Relaxed crystal structures

Mg8Zn3GeTe12 (P1), relaxed in r2SCAN+rVV10:
{"group": "P1", "cell": {"a": 10.114, "b": 7.772, "c": 10.083, "alpha": 97.48, "beta": 96.41, "gamma": 82.76}, "sites": [["Mg", "1a", 0.0843, 0.0002, 0.084], ["Mg", "1a", 0.6733, 0.2438, 0.1595], ["Mg", "1a", 0.5087, 0.7439, -0.0032], ["Mg", "1a", 0.2503, 0.5009, 0.248], ["Mg", "1a", 0.5857, 0.499, 0.5857], ["Mg", "1a", 0.162, 0.7449, 0.6737], ["Mg", "1a", -0.005, 0.2524, 0.5061], ["Mg", "1a", 0.75, -0.0033, 0.7483], ["Ge", "1a", 0.4207, 0.0003, 0.4252], ["Zn", "1a", 0.3279, 0.2511, 0.8366], ["Zn", "1a", 0.9216, 0.497, 0.9213], ["Zn", "1a", 0.8441, 0.7415, 0.3266], ["Te", "1a", 0.4863, 0.3166, 0.3472], ["Te", "1a", 0.3943, 0.5481, 0.7712], ["Te", "1a", 0.5528, 0.0663, 0.9281], ["Te", "1a", 0.3193, 0.8125, 0.1828], ["Te", "1a", 0.1455, 0.3153, 0.0138], ["Te", "1a", 0.7454, 0.5611, 0.1038], ["Te", "1a", 0.9743, 0.7997, 0.8603], ["Te", "1a", 0.898, 0.05, 0.2741], ["Te", "1a", 0.0612, 0.5633, 0.4337], ["Te", "1a", 0.8151, 0.3186, 0.7009], ["Te", "1a", 0.6668, 0.7998, 0.5087], ["Te", "1a", 0.2198, 0.068, 0.6236]]}

PbMg8Zn3Te12 (P1), relaxed in r2SCAN+rVV10:
{"group": "P1", "cell": {"a": 10.171, "b": 7.823, "c": 10.156, "alpha": 97.57, "beta": 96.37, "gamma": 82.59}, "sites": [["Mg", "1a", 0.0843, 0.0002, 0.084], ["Mg", "1a", 0.6807, 0.2444, 0.1607], ["Mg", "1a", 0.5143, 0.7393, -0.0048], ["Mg", "1a", 0.2529, 0.5031, 0.248], ["Mg", "1a", 0.5939, 0.5007, 0.5911], ["Mg", "1a", 0.1652, 0.7378, 0.6791], ["Mg", "1a", -0.0033, 0.2521, 0.5105], ["Mg", "1a", 0.7574, -0.0026, 0.7556], ["Pb", "1a", 0.423, 0.0059, 0.4288], ["Zn", "1a", 0.332, 0.2494, 0.844], ["Zn", "1a", 0.9259, 0.4961, 0.9259], ["Zn", "1a", 0.8523, 0.7389, 0.3303], ["Te", "1a", 0.4964, 0.3431, 0.3456], ["Te", "1a", 0.3993, 0.5417, 0.7719], ["Te", "1a", 0.5577, 0.0644, 0.9322], ["Te", "1a", 0.3164, 0.8044, 0.1685], ["Te", "1a", 0.1484, 0.3138, 0.0186], ["Te", "1a", 0.7512, 0.562, 0.1075], ["Te", "1a", 0.9778, 0.7958, 0.8643], ["Te", "1a", 0.9029, 0.0485, 0.2782], ["Te", "1a", 0.0684, 0.5591, 0.4369], ["Te", "1a", 0.8193, 0.3176, 0.7069], ["Te", "1a", 0.6854, 0.7938, 0.5202], ["Te", "1a", 0.2132, 0.0669, 0.6391]]}

SrMg8Zn3Te12 (P1), relaxed in r2SCAN+rVV10:
{"group": "P1", "cell": {"a": 10.189, "b": 7.839, "c": 10.182, "alpha": 97.59, "beta": 96, "gamma": 82.47}, "sites": [["Mg", "1a", 0.0843, 0.0002, 0.084], ["Mg", "1a", 0.6825, 0.2491, 0.164], ["Mg", "1a", 0.5155, 0.7392, -0.0047], ["Mg", "1a", 0.2548, 0.5053, 0.2465], ["Mg", "1a", 0.5998, 0.5031, 0.5937], ["Mg", "1a", 0.1675, 0.7371, 0.6804], ["Mg", "1a", -0.0008, 0.2525, 0.5131], ["Mg", "1a", 0.7617, -0.0015, 0.7607], ["Sr", "1a", 0.4256, 0.0073, 0.4296], ["Zn", "1a", 0.3344, 0.25, 0.8469], ["Zn", "1a", 0.9283, 0.4975, 0.9285], ["Zn", "1a", 0.8554, 0.7401, 0.3341], ["Te", "1a", 0.4985, 0.3536, 0.3487], ["Te", "1a", 0.4022, 0.5409, 0.7723], ["Te", "1a", 0.5601, 0.0664, 0.9363], ["Te", "1a", 0.3147, 0.8041, 0.1644], ["Te", "1a", 0.1496, 0.3136, 0.0203], ["Te", "1a", 0.7534, 0.5656, 0.1103], ["Te", "1a", 0.9804, 0.7955, 0.8661], ["Te", "1a", 0.9043, 0.0505, 0.2808], ["Te", "1a", 0.0718, 0.5588, 0.4381], ["Te", "1a", 0.8226, 0.318, 0.7106], ["Te", "1a", 0.6923, 0.7954, 0.5273], ["Te", "1a", 0.216, 0.0669, 0.6416]]}

Mg3ZnTe4 (P1), relaxed in r2SCAN+rVV10:
{"group": "P1", "cell": {"a": 10.046, "b": 7.775, "c": 10.046, "alpha": 97.55, "beta": 95.65, "gamma": 82.45}, "sites": [["Mg", "1a", 0.0843, 0.0002, 0.084], ["Mg", "1a", 0.6713, 0.2508, 0.1657], ["Mg", "1a", 0.5071, 0.7482, 0.0009], ["Mg", "1a", 0.2496, 0.5015, 0.2467], ["Mg", "1a", 0.5893, 0.501, 0.5874], ["Mg", "1a", 0.1672, 0.7479, 0.6698], ["Mg", "1a", 0.003, 0.2514, 0.5059], ["Mg", "1a", 0.7515, -0.0001, 0.7509], ["Mg", "1a", 0.4231, 0.0018, 0.4208], ["Zn", "1a", 0.3325, 0.2516, 0.8349], ["Zn", "1a", 0.9233, 0.5, 0.9218], ["Zn", "1a", 0.8386, 0.748, 0.3309], ["Te", "1a", 0.4819, 0.3169, 0.355], ["Te", "1a", 0.3965, 0.5516, 0.7746], ["Te", "1a", 0.5548, 0.07, 0.934], ["Te", "1a", 0.3171, 0.8158, 0.1893], ["Te", "1a", 0.1467, 0.3142, 0.012], ["Te", "1a", 0.745, 0.5656, 0.1067], ["Te", "1a", 0.9773, 0.802, 0.8589], ["Te", "1a", 0.897, 0.0537, 0.2768], ["Te", "1a", 0.0581, 0.5676, 0.4342], ["Te", "1a", 0.82, 0.3193, 0.7018], ["Te", "1a", 0.6581, 0.8094, 0.5139], ["Te", "1a", 0.2365, 0.0661, 0.6144]]}

Mg8HgZn3Te12 (P1), relaxed in r2SCAN+rVV10:
{"group": "P1", "cell": {"a": 10.055, "b": 7.782, "c": 10.058, "alpha": 97.54, "beta": 95.66, "gamma": 82.48}, "sites": [["Mg", "1a", 0.0843, 0.0002, 0.084], ["Mg", "1a", 0.6721, 0.2493, 0.165], ["Mg", "1a", 0.5085, 0.7474, 0.0007], ["Mg", "1a", 0.2493, 0.5003, 0.2468], ["Mg", "1a", 0.5894, 0.499, 0.5882], ["Mg", "1a", 0.1679, 0.7458, 0.6703], ["Mg", "1a", 0.0025, 0.2516, 0.505], ["Mg", "1a", 0.7524, 0.0005, 0.7515], ["Hg", "1a", 0.4239, 0, 0.4233], ["Zn", "1a", 0.3332, 0.2513, 0.8357], ["Zn", "1a", 0.9239, 0.4997, 0.9219], ["Zn", "1a", 0.8395, 0.7472, 0.3302], ["Te", "1a", 0.4834, 0.3209, 0.3538], ["Te", "1a", 0.3971, 0.5505, 0.7749], ["Te", "1a", 0.5553, 0.0692, 0.9337], ["Te", "1a", 0.3162, 0.8123, 0.1854], ["Te", "1a", 0.1467, 0.3136, 0.0121], ["Te", "1a", 0.7459, 0.5648, 0.1066], ["Te", "1a", 0.9778, 0.8012, 0.859], ["Te", "1a", 0.8974, 0.0528, 0.2767], ["Te", "1a", 0.0587, 0.5673, 0.4345], ["Te", "1a", 0.8208, 0.3189, 0.702], ["Te", "1a", 0.6631, 0.8052, 0.5159], ["Te", "1a", 0.2333, 0.0669, 0.6178]]}

Mg8Zn3SnTe12 (P1), relaxed in r2SCAN+rVV10:
{"group": "P1", "cell": {"a": 10.231, "b": 7.816, "c": 10.02, "alpha": 98.62, "beta": 97.4, "gamma": 83.05}, "sites": [["Mg", "1a", 0.0843, 0.0002, 0.084], ["Mg", "1a", 0.6682, 0.2307, 0.1381], ["Mg", "1a", 0.5005, 0.7359, -0.0071], ["Mg", "1a", 0.2466, 0.5078, 0.2379], ["Mg", "1a", 0.5788, 0.4908, 0.5765], ["Mg", "1a", 0.1534, 0.7255, 0.6676], ["Mg", "1a", -0.0229, 0.2446, 0.4931], ["Mg", "1a", 0.7529, -0.0199, 0.7425], ["Sn", "1a", 0.4315, 0.0219, 0.4507], ["Zn", "1a", 0.3152, 0.2355, 0.8224], ["Zn", "1a", 0.9157, 0.4867, 0.9107], ["Zn", "1a", 0.8451, 0.7236, 0.3135], ["Te", "1a", 0.4846, 0.3286, 0.3223], ["Te", "1a", 0.3866, 0.5318, 0.7615], ["Te", "1a", 0.5421, 0.0474, 0.9063], ["Te", "1a", 0.3209, 0.8252, 0.1916], ["Te", "1a", 0.1399, 0.3106, 0.0046], ["Te", "1a", 0.7388, 0.5481, 0.0882], ["Te", "1a", 0.9747, 0.7878, 0.8593], ["Te", "1a", 0.887, 0.035, 0.2583], ["Te", "1a", 0.0588, 0.5443, 0.4202], ["Te", "1a", 0.8031, 0.3048, 0.6903], ["Te", "1a", 0.6794, 0.7732, 0.5011], ["Te", "1a", 0.1898, 0.0515, 0.6151]]}

Mg8CdZn3Te12 (P1), relaxed in r2SCAN+rVV10:
{"group": "P1", "cell": {"a": 10.055, "b": 7.782, "c": 10.057, "alpha": 97.54, "beta": 95.66, "gamma": 82.47}, "sites": [["Mg", "1a", 0.0843, 0.0002, 0.084], ["Mg", "1a", 0.6724, 0.2498, 0.1653], ["Mg", "1a", 0.5084, 0.7473, 0.0006], ["Mg", "1a", 0.2496, 0.5007, 0.2468], ["Mg", "1a", 0.5899, 0.4999, 0.5883], ["Mg", "1a", 0.1679, 0.7464, 0.6704], ["Mg", "1a", 0.0029, 0.2514, 0.5058], ["Mg", "1a", 0.7525, 0.0001, 0.7516], ["Cd", "1a", 0.4238, 0.0011, 0.4217], ["Zn", "1a", 0.3332, 0.2512, 0.8357], ["Zn", "1a", 0.924, 0.4997, 0.9222], ["Zn", "1a", 0.8397, 0.7473, 0.3309], ["Te", "1a", 0.4836, 0.3207, 0.3541], ["Te", "1a", 0.3972, 0.5505, 0.7748], ["Te", "1a", 0.5554, 0.0694, 0.934], ["Te", "1a", 0.3164, 0.8131, 0.1861], ["Te", "1a", 0.147, 0.3136, 0.0123], ["Te", "1a", 0.746, 0.5652, 0.1069], ["Te", "1a", 0.9779, 0.8012, 0.8592], ["Te", "1a", 0.8976, 0.053, 0.277], ["Te", "1a", 0.059, 0.567, 0.4346], ["Te", "1a", 0.8207, 0.3189, 0.7023], ["Te", "1a", 0.6621, 0.8065, 0.5156], ["Te", "1a", 0.2344, 0.0665, 0.6171]]}

CaMg8Zn3Te12 (P1), relaxed in r2SCAN+rVV10:
{"group": "P1", "cell": {"a": 10.133, "b": 7.821, "c": 10.133, "alpha": 97.49, "beta": 95.87, "gamma": 82.52}, "sites": [["Mg", "1a", 0.0843, 0.0002, 0.084], ["Mg", "1a", 0.679, 0.2502, 0.165], ["Mg", "1a", 0.5129, 0.7431, -0.0025], ["Mg", "1a", 0.2531, 0.5035, 0.2468], ["Mg", "1a", 0.5963, 0.5022, 0.5919], ["Mg", "1a", 0.1678, 0.742, 0.6769], ["Mg", "1a", 0.0009, 0.2525, 0.5108], ["Mg", "1a", 0.7579, -0.0008, 0.7573], ["Ca", "1a", 0.425, 0.0044, 0.426], ["Zn", "1a", 0.3341, 0.2518, 0.8435], ["Zn", "1a", 0.9267, 0.4986, 0.9263], ["Zn", "1a", 0.8501, 0.7432, 0.3332], ["Te", "1a", 0.4927, 0.339, 0.3514], ["Te", "1a", 0.4005, 0.5458, 0.7737], ["Te", "1a", 0.5585, 0.0685, 0.936], ["Te", "1a", 0.3157, 0.8083, 0.1737], ["Te", "1a", 0.1486, 0.3139, 0.0176], ["Te", "1a", 0.7507, 0.5663, 0.1094], ["Te", "1a", 0.9795, 0.7981, 0.8634], ["Te", "1a", 0.9021, 0.0521, 0.2797], ["Te", "1a", 0.0672, 0.5626, 0.4372], ["Te", "1a", 0.8221, 0.3184, 0.7078], ["Te", "1a", 0.6799, 0.8006, 0.5223], ["Te", "1a", 0.2246, 0.0676, 0.6319]]}
